Relaxed structures: I4/mmm Y2BiO2(103) on P63/mmc Mg(10-10)

5 cells of Y2BiO2(103) on 10 of Mg(10-10), with [3-3-1] along [0001]; the film is strained by −0.9% and −2.7% in the plane and +2.4% along its normal. The learned potential PET-MAD placed the film on the substrate, for up to three pairs of terminations. DFT then relaxed up to 6 Å on each side of the interface, with the rest of the substrate held and the rest of the film rigid, and the same atoms of each slab alone.

The interface (20 Bi, 100 Mg, 40 O and 40 Y atoms), relaxed in r2SCAN+rVV10:
200
Lattice="0 10.473 0 -15.7088 0 0 0 0 38.4" pbc="T T F"
Mg -12.571 3.925 7.151
Mg -9.429 3.925 7.151
Mg -6.287 3.925 7.151
Mg -3.146 3.925 7.151
Mg -0.004 3.925 7.151
Mg -12.571 9.161 7.151
Mg -9.429 9.161 7.151
Mg -6.287 9.161 7.151
Mg -3.146 9.161 7.151
Mg -0.004 9.161 7.151
Mg -14.142 1.307 7.915
Mg -11 1.307 7.915
Mg -7.858 1.307 7.915
Mg -4.717 1.307 7.915
Mg -1.575 1.307 7.915
Mg -14.142 6.543 7.915
Mg -11 6.543 7.915
Mg -7.858 6.543 7.915
Mg -4.717 6.543 7.915
Mg -1.575 6.543 7.915
Mg -14.141 3.926 9.841
Mg -10.999 3.926 9.841
Mg -7.857 3.926 9.841
Mg -4.716 3.926 9.841
Mg -1.574 3.926 9.841
Mg -14.141 9.163 9.841
Mg -10.999 9.163 9.841
Mg -7.857 9.163 9.841
Mg -4.716 9.163 9.841
Mg -1.574 9.163 9.841
Mg -12.569 1.31 10.693
Mg -9.427 1.31 10.693
Mg -6.285 1.31 10.693
Mg -3.144 1.31 10.693
Mg -0.002 1.31 10.693
Mg -12.569 6.546 10.693
Mg -9.427 6.546 10.693
Mg -6.285 6.546 10.693
Mg -3.144 6.546 10.693
Mg -0.002 6.546 10.693
Mg -12.567 3.927 12.547
Mg -9.425 3.927 12.547
Mg -6.284 3.927 12.547
Mg -3.142 3.927 12.547
Mg 0 3.927 12.547
Mg -12.567 9.164 12.547
Mg -9.425 9.164 12.547
Mg -6.284 9.164 12.547
Mg -3.142 9.164 12.547
Mg 0 9.164 12.547
Mg -14.138 1.309 13.454
Mg -10.996 1.309 13.454
Mg -7.854 1.309 13.454
Mg -4.713 1.309 13.454
Mg -1.571 1.309 13.454
Mg -14.138 6.546 13.454
Mg -10.996 6.546 13.454
Mg -7.854 6.546 13.454
Mg -4.713 6.546 13.454
Mg -1.571 6.546 13.454
Mg -14.152 3.912 15.315
Mg -10.953 3.907 15.254
Mg -1.57 3.921 15.297
Mg -4.706 3.954 15.317
Mg -1.571 9.131 15.277
Mg -10.996 9.169 15.268
Mg -7.871 9.175 15.266
Mg -4.701 9.176 15.263
Mg -7.831 3.935 15.406
Mg -14.15 9.155 15.351
Mg -12.542 1.303 16.091
Mg -0.052 1.31 16.129
Mg -3.173 1.302 16.196
Mg -9.484 6.487 16.172
Mg -12.545 6.572 16.192
Mg -6.286 6.569 16.176
Mg -9.383 1.291 16.333
Mg -6.269 1.409 16.28
Mg -0.008 6.444 16.293
Mg -3.153 6.567 16.263
Mg -12.49 3.936 17.838
Mg -6.289 9.264 17.845
Mg -3.036 3.923 17.977
Mg -9.477 9.069 17.983
Mg -3.111 9.228 18.031
Mg -0.053 9.089 18.056
Mg -12.49 9.154 18.104
Mg -9.338 3.816 18.271
Mg -6.121 4.069 18.419
Mg -14.171 1.117 18.622
Mg -1.57 1.342 18.833
Mg -15.418 3.863 18.819
Mg -7.968 6.56 18.758
Mg -11.111 1.365 18.906
Mg -14.071 6.613 18.877
Mg -11.026 6.471 19.025
Mg -1.591 6.484 19.008
Mg -4.812 6.932 18.95
Mg -4.64 1.341 19.054
Mg -7.763 0.985 19.169
O -11.318 1.744 20.83
O -14.691 3.89 20.765
O -5.034 7.797 20.772
O -8.205 10.313 20.83
O -1.958 5.972 20.887
Bi -9.461 5.008 21.203
Bi -15.667 9.054 21.171
Bi -6.244 2.704 21.308
Bi -2.909 0.448 21.444
Y -12.584 3.488 21.412
Bi -12.77 7.123 21.483
Y -6.157 9.631 21.487
Y -3.169 4.082 21.6
Y -9.394 8.428 21.573
Y -12.559 10.459 21.633
Y -0.015 2.068 21.689
Y -6.314 6.139 21.681
Y -9.378 1.446 21.845
Y -15.699 5.556 21.826
Y -3.102 7.6 21.828
O -13.655 1.757 22.29
O -7.374 7.99 22.27
O -1.16 3.785 22.391
O -4.258 5.798 22.38
O -10.527 10.112 22.354
O -9.718 7.896 23.724
O -0.278 1.601 23.816
O -3.457 3.646 23.769
O -6.592 5.778 23.802
O -12.861 10.004 23.773
Bi -7.729 0.583 24.542
Bi -10.877 2.729 24.485
Bi -13.889 4.693 24.498
Y -7.688 7.563 24.525
Bi -4.626 8.978 24.492
Y -13.946 1.277 24.559
Y -4.611 1.9 24.557
Y -1.42 3.347 24.587
Y -7.753 4.024 24.586
Y -4.532 5.414 24.577
Y -10.876 6.137 24.553
Bi -1.384 6.83 24.57
Y -14.014 8.226 24.569
Y -10.812 9.647 24.551
Y -1.455 10.306 24.571
O -2.559 1.584 25.285
O -5.704 3.673 25.272
O -8.838 5.807 25.274
O -11.966 7.895 25.276
O -15.11 9.981 25.277
O -4.86 1.52 26.745
O -8.002 3.614 26.745
O -11.144 5.709 26.745
O -14.286 7.803 26.745
O -1.719 9.898 26.745
Y -2.804 1.204 27.48
Y -9.148 1.87 27.48
Y -5.946 3.299 27.48
Y -12.29 3.964 27.48
Y -9.088 5.394 27.48
Y -15.432 6.059 27.48
Y -12.229 7.488 27.48
Y -2.865 8.153 27.48
Y -15.371 9.583 27.48
Y -6.007 10.248 27.48
Bi -12.259 0.476 27.563
Bi -15.401 2.571 27.563
Bi -2.834 4.665 27.563
Bi -5.976 6.76 27.563
Bi -9.117 8.855 27.563
O -7.102 1.537 28.229
O -10.244 3.632 28.229
O -13.386 5.726 28.229
O -0.819 7.821 28.229
O -3.961 9.915 28.229
O -9.347 1.56 29.719
O -12.488 3.655 29.719
O -15.63 5.749 29.719
O -3.063 7.844 29.719
O -6.205 9.939 29.719
Y -7.293 1.237 30.38
Y -10.435 3.332 30.38
Y -13.577 5.426 30.38
Y -1.01 7.521 30.38
Y -4.151 9.616 30.38
Bi -0.987 0.556 30.498
Bi -4.129 2.651 30.498
Bi -7.271 4.746 30.498
Bi -10.412 6.84 30.498
Bi -13.554 8.935 30.498
Y -13.593 1.991 30.605
Y -1.026 4.086 30.605
Y -4.168 6.181 30.605
Y -7.309 8.275 30.605
Y -10.451 10.37 30.605
O -11.55 1.653 31.322
O -14.692 3.747 31.322
O -2.125 5.842 31.322
O -5.267 7.937 31.322
O -8.408 10.031 31.322

The strained slab of I4/mmm Y2BiO2(103) alone (20 Bi, 40 O and 40 Y atoms), relaxed in r2SCAN+rVV10:
100
Lattice="0 10.473 0 -15.7088 0 0 0 0 24" pbc="T T F"
O -11.574 1.467 6.706
O -14.718 3.559 6.706
O -2.154 5.648 6.704
O -5.294 7.744 6.705
O -8.433 9.843 6.707
Y -9.534 1.122 7.401
Y -12.677 3.217 7.402
Y -0.114 5.307 7.401
Y -3.254 7.4 7.4
Y -6.392 9.497 7.402
Bi -3.279 0.453 7.498
Bi -6.443 2.557 7.513
Bi -9.595 4.672 7.496
Bi -12.725 6.763 7.488
Bi -0.153 8.849 7.486
Y -0.135 1.857 7.63
Y -3.281 3.947 7.629
Y -6.424 6.044 7.63
Y -9.562 8.144 7.629
Y -12.701 10.239 7.629
O -13.787 1.542 8.294
O -1.223 3.632 8.293
O -4.366 5.725 8.292
O -7.505 7.824 8.295
O -10.645 9.922 8.295
O -0.341 1.536 9.782
O -3.484 3.629 9.782
O -6.627 5.725 9.782
O -9.768 7.821 9.782
O -12.91 9.915 9.782
Bi -7.777 0.458 10.502
Y -14.017 1.186 10.518
Y -4.645 1.865 10.523
Bi -10.917 2.554 10.498
Y -1.449 3.28 10.517
Y -7.786 3.96 10.523
Bi -14.057 4.65 10.493
Y -4.592 5.373 10.516
Y -10.928 6.055 10.522
Bi -1.494 6.746 10.493
Y -7.735 7.468 10.517
Y -14.07 8.149 10.523
Bi -4.635 8.838 10.497
Y -10.877 9.564 10.517
Y -1.502 10.244 10.523
O -2.589 1.546 11.275
O -5.731 3.641 11.276
O -8.874 5.735 11.276
O -12.016 7.83 11.276
O -15.156 9.924 11.275
O -4.886 1.483 12.722
O -8.027 3.578 12.722
O -11.169 5.672 12.722
O -14.311 7.767 12.722
O -1.744 9.862 12.722
Bi -12.284 0.44 13.54
Y -2.829 1.168 13.457
Y -9.174 1.833 13.456
Bi -15.426 2.534 13.54
Y -5.971 3.263 13.457
Y -12.315 3.928 13.456
Bi -2.859 4.629 13.54
Y -9.113 5.357 13.457
Y -15.457 6.023 13.456
Bi -6.001 6.724 13.54
Y -12.255 7.452 13.457
Y -2.89 8.117 13.456
Bi -9.143 8.818 13.54
Y -15.396 9.546 13.457
Y -6.032 10.212 13.456
O -7.128 1.501 14.206
O -10.269 3.595 14.206
O -13.411 5.69 14.206
O -0.844 7.785 14.206
O -3.986 9.879 14.206
O -9.372 1.524 15.696
O -12.514 3.619 15.696
O -15.655 5.713 15.696
O -3.088 7.808 15.696
O -6.23 9.902 15.696
Y -7.318 1.201 16.356
Y -10.46 3.296 16.356
Y -13.602 5.39 16.356
Y -1.035 7.485 16.356
Y -4.176 9.579 16.356
Bi -1.012 0.52 16.475
Bi -4.154 2.615 16.475
Bi -7.296 4.709 16.475
Bi -10.438 6.804 16.475
Bi -13.579 8.899 16.475
Y -13.618 1.955 16.581
Y -1.051 4.05 16.581
Y -4.193 6.144 16.581
Y -7.335 8.239 16.581
Y -10.476 10.334 16.581
O -11.575 1.617 17.298
O -14.717 3.711 17.298
O -2.15 5.806 17.298
O -5.292 7.9 17.298
O -8.434 9.995 17.298
